Relaxed structures from a DFT study of Ge on Ga's site at the threading screw (c-type) dislocation in GaN (P63mc)

They can include metastable forms and reference structures, such as a clean host or a free molecule. Learned potentials proposed many of the starting structures, and made any amorphous part.

The defect in the dipole's cell (Ga335GeN336, charge +1), relaxed in r2SCAN:
672
Lattice="17.5781 -19.2567 2.5678 20.6375 19.2567 -2.5087 0 0 10.3674" pbc="T T T"
N 15.379 13.298 -1.397
N 16.967 10.533 -1.342
N 23.313 10.563 -1.303
N 24.894 13.331 -1.294
N 20.139 10.552 -1.245
N 18.544 13.313 -1.194
N 21.72 13.325 -1.164
N 20.111 16.085 -0.953
N 23.289 16.095 -0.995
Ga 13.75 8.693 -0.92
Ga 26.516 8.738 -0.883
Ga 15.346 11.446 -0.805
Ga 15.344 5.946 -0.66
Ga 24.916 5.992 -0.667
Ga 16.941 8.699 -0.686
Ga 23.327 8.73 -0.664
Ga 24.923 11.481 -0.732
Ga 20.134 8.717 -0.598
Ga 18.535 11.457 -0.622
Ga 21.73 11.471 -0.599
Ga 16.932 14.205 -0.579
Ga 18.54 5.962 -0.508
Ga 21.729 5.98 -0.507
Ga 20.126 14.212 -0.464
Ga 23.32 14.223 -0.513
N 4.247 3.24 -0.255
Ga 16.952 3.211 -0.326
Ga 20.14 3.225 -0.273
Ga 23.315 3.245 -0.332
Ga 18.515 16.954 -0.247
Ga 21.703 16.965 -0.23
Ga 12.197 0.461 0.018
Ga 15.384 0.466 -0.009
Ga 18.567 0.469 0.007
Ga 21.735 0.482 0.022
Ga 24.874 0.514 0.01
N 32.807 3.223 -0.012
N 7.494 3.229 0.054
N 9.263 0.387 0.231
Ga 2.633 2.288 0.227
Ga 5.828 2.286 0.348
Ga 23.38 -2.266 0.391
Ga 34.461 2.257 0.381
N 28.246 -3.173 0.491
Ga 13.825 -2.283 0.48
N 9.053 5.948 0.499
N 31.225 5.97 0.484
Ga 26.558 -2.244 0.631
N 29.546 3.246 0.707
N 10.62 8.702 0.693
N 29.655 8.735 0.74
Ga 24.978 -5.022 0.788
N 8.946 -3.144 0.772
Ga 31.26 2.427 0.754
N 10.739 3.212 0.804
N 7.429 -5.923 0.917
Ga 12.244 -5.02 0.906
Ga 10.633 -2.242 0.935
Ga 9.05 2.383 0.868
Ga 7.394 5.03 0.869
Ga 32.884 5.053 0.853
N 28.051 5.983 0.942
N 12.222 5.942 0.968
N 13.793 8.694 1.036
Ga 10.651 -7.765 1.141
Ga 26.567 -7.789 1.08
N 31.374 -3.168 1.136
Ga 8.986 7.775 1.147
N 26.48 8.739 1.072
N 15.391 11.438 1.148
Ga 28.148 -5.01 1.19
N 24.897 11.5 1.223
N 5.811 -3.162 1.311
Ga 29.696 5.079 1.348
N 15.372 5.918 1.297
N 24.901 5.959 1.288
N 16.965 8.685 1.268
N 23.312 8.723 1.29
N 18.552 11.464 1.331
Ga 29.739 -7.798 1.443
Ga 9.063 -4.981 1.36
N 13.801 3.135 1.436
N 26.487 3.18 1.362
Ga 10.583 5.021 1.387
N 18.552 5.932 1.447
N 21.729 5.948 1.447
N 20.138 8.707 1.356
N 21.724 11.481 1.355
N 16.974 14.226 1.375
N 23.306 14.255 1.442
Ga 7.477 -7.765 1.498
N 34.512 -3.169 1.511
Ga 29.73 -2.217 1.536
Ga 12.163 7.782 1.533
N 20.136 14.237 1.489
N 16.973 3.164 1.631
N 23.33 3.185 1.625
Ga 28.108 7.824 1.555
Ga 13.757 10.53 1.643
Ga 31.325 -5.045 1.676
N 7.16 -0.37 1.658
N 28.255 0.368 1.727
N 20.153 3.179 1.683
Ga 26.52 10.576 1.718
N 18.544 16.993 1.706
N 21.709 17.002 1.725
Ga 5.875 -5.028 1.782
N 1.017 -0.409 1.849
N 4.16 -0.39 1.801
N 32.857 -0.369 1.843
Ga 26.52 5.065 1.834
Ga 15.347 7.778 1.837
Ga 15.371 13.249 1.833
Ga 7.396 -2.251 1.884
N 36.056 -0.411 1.917
N 15.415 0.393 1.947
Ga 28.098 2.294 1.885
Ga 13.751 5.024 1.866
Ga 24.926 7.817 1.854
Ga 16.951 10.522 1.888
Ga 23.332 10.563 1.927
Ga 24.927 13.323 1.934
N 29.554 -0.27 2.035
N 12.25 0.288 1.973
N 18.591 0.417 1.963
N 21.777 0.425 1.98
N 24.981 0.417 1.974
Ga 18.544 7.789 1.996
Ga 21.736 7.806 2.003
Ga 20.139 10.546 1.986
Ga 18.543 13.285 2.035
Ga 32.896 -2.297 2.138
Ga 12.23 2.217 2.051
Ga 16.949 5.039 2.097
Ga 23.332 5.063 2.093
Ga 21.733 13.303 2.065
N 18.607 -16.024 2.246
Ga 4.248 -2.278 2.183
N 2.618 2.351 2.183
Ga 20.143 5.051 2.166
Ga 23.321 16.059 2.232
N 15.39 -16.032 2.301
N 17.018 -2.337 2.278
N 20.211 -2.326 2.265
Ga 8.804 0.343 2.305
Ga 15.38 2.286 2.316
Ga 24.927 2.316 2.302
N 34.443 2.342 2.337
N 5.804 2.38 2.298
Ga 20.128 16.04 2.275
N 13.837 -2.362 2.432
N 23.416 -2.321 2.35
Ga 18.562 2.299 2.399
Ga 21.746 2.309 2.404
N 17 -13.29 2.498
N 20.211 -13.285 2.506
N 18.615 -5.071 2.484
N 21.814 -5.063 2.536
N 13.793 -13.286 2.647
N 18.608 -10.549 2.603
N 17.012 -7.813 2.628
N 20.214 -7.807 2.615
N 15.42 -5.08 2.582
N 26.648 -2.336 2.61
Ga 2.6 0.462 2.584
Ga 5.716 0.474 2.579
N 23.425 -13.29 2.687
N 15.404 -10.551 2.68
N 21.816 -10.546 2.681
N 25.012 -5.05 2.743
Ga 17.005 -0.454 2.7
Ga 20.182 -0.446 2.707
Ga 23.368 -0.433 2.742
Ga 34.475 0.439 2.68
Ga 37.654 0.452 2.662
Ga 31.357 0.558 2.66
N 31.243 2.451 2.683
Ga 17.017 -16.976 2.797
N 13.813 -7.815 2.793
N 23.415 -7.801 2.755
Ga 13.845 -0.46 2.751
Ga 26.572 -0.43 2.774
N 8.964 2.269 2.824
N 7.423 5.059 2.822
N 32.853 5.092 2.804
N 25.017 -10.552 2.914
N 12.2 -10.536 2.91
N 12.232 -5.09 2.858
N 10.678 -2.422 2.895
N 26.603 -7.8 3.036
Ga 18.616 -3.202 2.979
Ga 21.802 -3.191 3.019
Ga 4.204 3.212 2.971
Ga 15.421 -14.226 3.121
Ga 18.609 -14.221 3.055
Ga 21.794 -14.221 3.142
N 10.61 -7.769 3.098
N 28.202 -5.063 3.149
Ga 15.444 -3.21 3.066
Ga 10.716 -0.535 3.103
N 9.032 7.765 3.105
Ga 17.018 -11.47 3.234
Ga 20.203 -11.466 3.236
Ga 17.029 -5.96 3.202
Ga 20.209 -5.952 3.182
Ga 24.998 -3.171 3.197
Ga 32.909 3.221 3.235
Ga 15.433 -8.716 3.339
Ga 18.615 -8.712 3.254
Ga 21.798 -8.708 3.321
Ga 23.39 -5.945 3.312
N 9.009 -4.99 3.321
Ga 7.378 3.178 3.267
N 10.628 4.969 3.349
N 29.632 5.059 3.295
Ga 13.833 -11.46 3.386
Ga 23.385 -11.47 3.399
N 29.786 -7.802 3.4
Ga 13.854 -5.971 3.382
Ga 12.302 -3.239 3.362
Ga 24.975 -8.715 3.537
N 7.432 -7.751 3.456
N 29.928 -2.484 3.475
N 12.205 7.75 3.492
N 28.067 7.807 3.511
Ga 12.241 -8.698 3.569
Ga 26.556 -5.957 3.607
N 31.416 -5.091 3.625
N 13.792 10.525 3.599
Ga 10.652 -11.451 3.686
Ga 10.656 -5.929 3.725
N 5.843 -4.978 3.74
Ga 28.189 -3.239 3.713
Ga 8.98 5.923 3.723
Ga 31.298 5.963 3.712
N 26.486 10.57 3.673
N 7.427 -2.171 3.843
N 27.964 2.261 3.828
N 13.797 4.984 3.823
N 26.466 5.047 3.788
N 15.379 7.761 3.792
N 24.897 7.805 3.808
N 16.968 10.532 3.841
N 15.382 13.295 3.786
Ga 9.064 -8.685 3.903
Ga 28.15 -8.719 3.867
Ga 29.612 3.249 3.909
N 18.555 7.778 3.949
Ga 10.573 8.694 3.92
N 20.139 10.552 3.939
N 23.313 10.564 3.881
N 24.894 13.332 3.89
Ga 29.749 -5.977 4.03
Ga 9.079 -3.162 3.977
N 12.243 2.175 3.996
Ga 10.566 3.136 3.997
N 23.308 5.04 4.046
N 21.726 7.795 3.956
Ga 29.703 8.731 3.968
N 18.545 13.313 3.989
N 21.72 13.325 4.02
Ga 7.478 -5.924 4.145
N 32.983 -2.265 4.088
N 4.252 -2.232 4.139
Ga 29.728 -0.703 4.105
N 16.969 5.01 4.051
N 20.142 5.026 4.119
Ga 12.155 5.928 4.196
Ga 28.099 5.993 4.178
N 20.111 16.085 4.231
N 23.289 16.095 4.189
N 15.385 2.245 4.27
N 24.878 2.286 4.252
Ga 13.75 8.693 4.264
Ga 26.516 8.739 4.302
Ga 31.392 -3.316 4.384
N 18.561 2.264 4.353
N 21.731 2.275 4.357
Ga 15.347 11.444 4.379
Ga 5.895 -3.173 4.536
N 2.64 0.501 4.537
N 5.846 0.535 4.512
Ga 15.344 5.946 4.524
Ga 24.918 5.993 4.517
Ga 16.942 8.698 4.498
Ga 23.326 8.731 4.52
Ga 24.923 11.482 4.452
N 31.313 0.417 4.622
N 34.485 0.475 4.641
N 37.666 0.49 4.617
Ga 26.5 3.261 4.589
Ga 20.134 8.717 4.586
Ga 18.536 11.457 4.562
Ga 21.73 11.471 4.585
Ga 16.935 14.202 4.603
Ga 34.524 -3.234 4.733
N 13.778 -0.509 4.707
N 16.98 -0.491 4.655
N 20.164 -0.482 4.661
N 23.323 -0.477 4.695
N 26.417 -0.471 4.738
Ga 13.744 3.197 4.658
Ga 18.541 5.961 4.676
Ga 21.73 5.979 4.677
Ga 20.127 14.211 4.72
Ga 23.32 14.224 4.671
N 17.005 -16.918 4.753
N 18.604 -3.226 4.934
Ga 7.506 -0.402 4.897
Ga 28.027 0.51 4.938
N 4.248 3.24 4.928
Ga 16.953 3.211 4.858
Ga 20.142 3.224 4.911
Ga 23.321 3.246 4.852
Ga 18.517 16.952 4.939
N 18.604 -14.175 5.009
N 15.395 -3.231 5.022
N 21.811 -3.221 4.975
Ga 4.256 -0.449 5.034
Ga 21.703 16.964 4.954
N 15.404 -14.18 5.076
N 21.801 -14.167 5.096
N 20.215 -5.963 5.136
Ga 1.056 -0.462 5.077
Ga 32.886 -0.514 5.051
Ga 36.085 -0.481 5.138
N 10.464 -0.406 5.084
N 17.007 -11.442 5.187
N 20.209 -11.438 5.189
N 18.611 -8.703 5.207
N 17.008 -5.966 5.156
N 25.024 -3.216 5.157
Ga 12.198 0.461 5.201
Ga 15.385 0.466 5.175
Ga 18.569 0.47 5.191
Ga 21.739 0.483 5.206
Ga 24.883 0.516 5.191
N 7.495 3.229 5.238
N 32.837 3.221 5.179
N 13.806 -11.437 5.34
N 15.406 -8.703 5.293
N 21.817 -8.704 5.275
N 13.797 -5.961 5.338
N 23.423 -5.963 5.269
N 12.168 -3.204 5.325
N 23.412 -11.449 5.353
N 9.263 0.387 5.415
Ga 2.635 2.288 5.41
Ga 15.426 -16.058 5.525
Ga 18.605 -16.05 5.473
N 12.2 -8.697 5.526
N 25.017 -8.718 5.493
Ga 17.009 -2.284 5.507
Ga 20.196 -2.279 5.493
Ga 5.829 2.286 5.532
N 10.609 -11.455 5.642
N 26.621 -5.959 5.566
Ga 23.383 -2.265 5.575
Ga 34.476 2.259 5.562
Ga 17.016 -13.3 5.727
Ga 20.197 -13.295 5.735
N 10.591 -5.931 5.684
Ga 18.613 -5.034 5.714
N 28.255 -3.172 5.676
Ga 13.826 -2.282 5.664
N 9.053 5.947 5.682
N 31.238 5.97 5.668
Ga 18.61 -10.543 5.833
N 28.199 -8.73 5.824
Ga 20.206 -7.787 5.845
Ga 15.428 -5.036 5.813
Ga 21.799 -5.03 5.765
Ga 26.563 -2.242 5.812
Ga 31.288 2.22 5.755
N 29.617 3.212 5.847
Ga 13.843 -13.29 5.88
Ga 23.378 -13.303 5.913
Ga 15.429 -10.541 5.912
Ga 21.795 -10.543 5.91
N 9.02 -8.694 5.859
Ga 17.021 -7.789 5.859
N 10.62 8.7 5.876
N 29.659 8.733 5.924
Ga 13.835 -7.786 6.024
Ga 23.391 -7.788 5.984
N 29.793 -5.958 5.987
Ga 24.979 -5.021 5.971
N 8.946 -3.143 5.956
N 10.74 3.211 5.988
Ga 32.88 5.024 6.031
Ga 24.979 -10.557 6.141
Ga 12.243 -10.535 6.138
N 7.429 -5.922 6.101
Ga 12.244 -5.019 6.09
Ga 10.634 -2.241 6.119
Ga 9.051 2.383 6.052
Ga 7.394 5.029 6.052
N 28.075 5.965 6.132
N 12.223 5.941 6.152
N 13.793 8.693 6.219
Ga 10.651 -7.763 6.325
Ga 26.567 -7.79 6.263
N 31.387 -3.177 6.319
Ga 8.985 7.774 6.33
N 26.487 8.732 6.257
N 15.392 11.435 6.332
Ga 28.149 -5.015 6.372
N 24.899 11.498 6.407
Ga 9.063 -4.98 6.544
N 5.811 -3.162 6.495
N 26.518 3.17 6.545
Ga 29.725 5.026 6.503
N 15.373 5.917 6.481
N 24.909 5.953 6.472
N 16.966 8.684 6.452
N 20.14 8.705 6.54
N 23.316 8.72 6.474
N 18.554 11.461 6.515
N 21.725 11.48 6.538
Ga 29.739 -7.799 6.627
N 13.801 3.134 6.62
Ga 10.583 5.021 6.571
N 18.554 5.931 6.631
N 21.733 5.946 6.632
N 16.977 14.218 6.557
N 23.307 14.254 6.626
Ga 7.477 -7.764 6.682
N 34.515 -3.167 6.691
Ga 29.738 -2.249 6.714
Ga 12.164 7.781 6.717
Ga 28.117 7.811 6.734
N 20.136 14.236 6.673
N 7.16 -0.37 6.842
N 16.974 3.163 6.815
N 23.341 3.182 6.809
Ga 13.757 10.528 6.827
Ga 31.328 -5.054 6.861
N 28.308 0.377 6.915
N 20.157 3.178 6.867
Ga 26.523 10.571 6.901
N 18.543 16.992 6.892
N 21.71 17.002 6.908
Ga 5.875 -5.027 6.965
N 1.016 -0.41 7.032
N 4.16 -0.39 6.984
Ga 28.161 2.308 7.038
Ga 13.752 5.024 7.049
Ga 26.533 5.058 7.012
Ga 15.347 7.777 7.02
Ga 24.931 7.813 7.037
Ga 15.372 13.245 7.018
Ga 7.396 -2.251 7.068
N 32.833 -0.368 7.055
N 36.052 -0.414 7.099
N 15.415 0.393 7.131
N 18.592 0.417 7.147
Ga 16.952 10.521 7.072
Ga 23.334 10.561 7.11
Ga 24.928 13.321 7.118
N 29.593 -0.289 7.244
N 12.251 0.287 7.157
N 21.781 0.425 7.163
N 24.99 0.414 7.156
Ga 12.23 2.217 7.235
Ga 18.545 7.788 7.18
Ga 21.738 7.805 7.187
Ga 20.141 10.545 7.169
Ga 18.545 13.281 7.219
Ga 21.734 13.302 7.249
Ga 32.899 -2.322 7.328
Ga 16.95 5.039 7.281
Ga 20.145 5.05 7.349
Ga 23.337 5.06 7.276
N 18.611 -16.023 7.429
Ga 4.248 -2.278 7.367
N 20.212 -2.326 7.449
N 2.619 2.351 7.366
Ga 23.321 16.058 7.416
N 15.402 -16.031 7.482
N 17.019 -2.337 7.462
N 23.416 -2.321 7.534
Ga 8.804 0.343 7.489
Ga 15.381 2.286 7.5
Ga 24.944 2.314 7.48
N 34.459 2.338 7.522
N 5.804 2.38 7.481
Ga 20.128 16.039 7.459
N 13.838 -2.362 7.615
Ga 18.564 2.299 7.583
Ga 21.752 2.308 7.587
N 17.002 -13.29 7.682
N 20.212 -13.285 7.69
N 18.615 -5.071 7.668
N 21.814 -5.063 7.719
N 31.303 2.308 7.736
N 13.794 -13.289 7.837
N 18.609 -10.549 7.786
N 17.012 -7.813 7.812
N 20.214 -7.807 7.799
N 15.42 -5.08 7.766
N 26.649 -2.34 7.789
Ga 2.599 0.462 7.768
Ga 5.715 0.474 7.763
Ga 37.654 0.451 7.845
N 23.425 -13.291 7.871
N 15.404 -10.552 7.865
N 21.816 -10.547 7.865
N 23.415 -7.801 7.938
N 25.011 -5.051 7.927
Ga 13.846 -0.46 7.935
Ga 17.006 -0.454 7.884
Ga 20.183 -0.446 7.891
Ga 23.372 -0.433 7.926
Ga 34.492 0.447 7.875
Ge 31.352 0.507 7.864
Ga 17.022 -16.976 7.98
N 13.813 -7.815 7.977
N 12.232 -5.09 8.042
Ga 26.574 -0.434 7.959
N 8.964 2.269 8.008
N 7.422 5.059 8.006
N 32.84 5.056 7.989
N 25.016 -10.554 8.097
N 12.202 -10.535 8.094
N 10.679 -2.422 8.079
Ga 18.61 -14.221 8.239
N 26.601 -7.806 8.219
Ga 15.444 -3.21 8.249
Ga 18.616 -3.202 8.163
Ga 21.802 -3.191 8.202
Ga 4.204 3.212 8.155
Ga 15.423 -14.227 8.304
Ga 21.794 -14.221 8.326
N 10.61 -7.769 8.282
N 28.195 -5.081 8.329
Ga 10.717 -0.535 8.287
N 9.032 7.765 8.288
Ga 17.018 -11.47 8.417
Ga 20.203 -11.466 8.42
Ga 18.615 -8.712 8.438
Ga 17.028 -5.96 8.386
Ga 20.209 -5.952 8.366
Ga 24.996 -3.171 8.38
Ga 32.889 3.178 8.386
Ga 15.432 -8.717 8.523
Ga 21.797 -8.708 8.505
Ga 23.389 -5.945 8.496
N 9.01 -4.99 8.505
Ga 12.302 -3.239 8.546
Ga 7.378 3.179 8.451
N 10.628 4.969 8.533
N 29.635 5.025 8.471
Ga 13.831 -11.465 8.569
Ga 23.384 -11.47 8.583
N 7.434 -7.753 8.64
N 29.786 -7.806 8.583
Ga 13.854 -5.971 8.565
N 29.91 -2.528 8.644
Ga 24.973 -8.718 8.721
N 12.205 7.75 8.675
N 28.069 7.802 8.691
Ga 12.241 -8.699 8.753
Ga 26.55 -5.965 8.792
N 31.416 -5.1 8.809
N 13.791 10.526 8.782
Ga 10.655 -11.458 8.869
Ga 10.656 -5.929 8.908
N 5.843 -4.979 8.924
Ga 28.171 -3.263 8.897
Ga 8.98 5.923 8.906
Ga 31.294 5.946 8.892
N 26.487 10.568 8.856
N 7.427 -2.171 9.027
N 27.94 2.237 9.006
N 13.797 4.984 9.007
N 26.464 5.039 8.969
N 15.378 7.761 8.976
N 24.897 7.803 8.991
Ga 9.065 -8.688 9.086
Ga 28.149 -8.721 9.051
N 18.555 7.778 9.133
N 21.726 7.795 9.14
Ga 10.573 8.694 9.104
Ga 29.747 -5.982 9.215
Ga 9.079 -3.162 9.16
N 12.243 2.175 9.18
Ga 10.566 3.136 9.18
Ga 29.519 3.267 9.165
N 16.968 5.01 9.235
N 23.307 5.039 9.229
Ga 29.704 8.727 9.151
Ga 7.478 -5.926 9.328
N 32.989 -2.29 9.268
N 4.252 -2.232 9.322
Ga 29.692 -0.775 9.324
N 20.141 5.026 9.302
N 24.866 2.28 9.431
Ga 12.154 5.928 9.38
Ga 28.091 5.994 9.357
N 15.384 2.245 9.454
N 18.56 2.264 9.537
N 21.727 2.274 9.54
Ga 31.388 -3.326 9.572
Ga 5.895 -3.173 9.72
N 31.306 0.305 9.705
N 2.639 0.501 9.72
N 5.846 0.535 9.696
N 16.979 -0.491 9.839
N 20.161 -0.483 9.845
N 34.483 0.478 9.821
N 37.664 0.49 9.8
Ga 13.743 3.197 9.842
Ga 26.478 3.256 9.775
N 17.008 -16.92 9.937
Ga 34.528 -3.246 9.921
N 13.777 -0.509 9.891
N 23.316 -0.479 9.878
N 26.4 -0.478 9.914
N 18.602 -3.227 10.118
Ga 7.505 -0.402 10.081
Ga 28.009 0.5 10.127
N 18.603 -14.176 10.193
N 15.394 -3.232 10.206
N 21.808 -3.223 10.159
Ga 32.901 -0.536 10.247
Ga 4.256 -0.448 10.218
N 15.404 -14.183 10.26
N 21.801 -14.167 10.28
N 17.007 -5.968 10.34
N 20.214 -5.964 10.32
N 25.02 -3.217 10.341
Ga 1.055 -0.462 10.261
Ga 36.085 -0.48 10.327
N 10.464 -0.406 10.268
N 17.005 -11.443 10.371
N 20.209 -11.438 10.373
N 18.611 -8.704 10.391
N 13.801 -11.449 10.524
N 23.411 -11.45 10.537
N 15.404 -8.707 10.477
N 21.816 -8.704 10.459
N 13.797 -5.963 10.522
N 23.422 -5.964 10.453
N 12.167 -3.205 10.509
Ga 15.43 -16.058 10.712
Ga 18.606 -16.05 10.658
N 12.199 -8.703 10.71
N 25.017 -8.719 10.677
Ga 17.008 -2.284 10.691
Ga 20.195 -2.28 10.676
N 10.607 -11.469 10.827
N 26.62 -5.959 10.752
Ga 17.015 -13.301 10.911
Ga 20.196 -13.295 10.919
N 10.591 -5.933 10.868
Ga 18.612 -5.035 10.898
Ga 21.798 -5.031 10.948
Ga 18.609 -10.544 11.017
N 9.021 -8.698 11.043
N 28.198 -8.73 11.008
Ga 17.019 -7.791 11.042
Ga 20.205 -7.788 11.029
Ga 15.427 -5.037 10.997
Ga 13.833 -13.306 11.057
Ga 23.378 -13.303 11.097
Ga 15.425 -10.547 11.094
Ga 21.794 -10.543 11.094
Ga 13.834 -7.789 11.207
Ga 23.391 -7.788 11.167
N 29.79 -5.957 11.172
Ga 24.979 -10.557 11.325
Ga 12.24 -10.542 11.321
